Relaxed surfaces of Mn5O8 (C2/m)

Miller indices refer to the conventional cell with roughly a = 10.3 Å, b = 5.7 Å, c = 4.9 Å, beta = 109.4°. A slab's termination, or an adsorbate's site, needn't be the most stable one. Unless it was free, the lattice is the bulk crystal's, which may come from another functional.

A (100) slab with O2H added as an adsorbate (HMn10O18, net moment 1 μB), relaxed in r2SCAN+U with the first 8 atoms held:
29
Lattice="4.876 0 0 0 5.7314 0 0 0 23.4531" pbc="T T F"
Mn 0.729 0 6.399
O 2.599 5.73 6.915
O 4.731 1.592 7.002
O 4.732 4.136 7.001
O 2.328 2.866 7.052
Mn 3.183 1.405 8.011
Mn 0.741 2.865 8.044
Mn 3.183 4.325 8.01
O 3.854 0 9.038
O 3.952 2.865 9.041
O 1.627 1.556 9.094
O 1.627 4.176 9.094
Mn 0.707 5.729 10.178
Mn 2.44 2.863 10.783
O 1.505 1.281 11.839
O 1.511 4.436 11.844
O 4.195 2.862 11.896
O 4.052 5.728 11.931
Mn 4.85 1.463 12.927
Mn 4.836 4.263 12.944
Mn 2.391 5.708 12.922
O 3.246 1.346 13.935
O 3.261 4.391 13.923
O 0.797 5.729 13.901
O 0.684 2.85 13.971
Mn 2.42 2.786 14.791
O 3.14 2.67 16.512
O 2.044 3.598 16.655
H 1.339 3.059 17.057
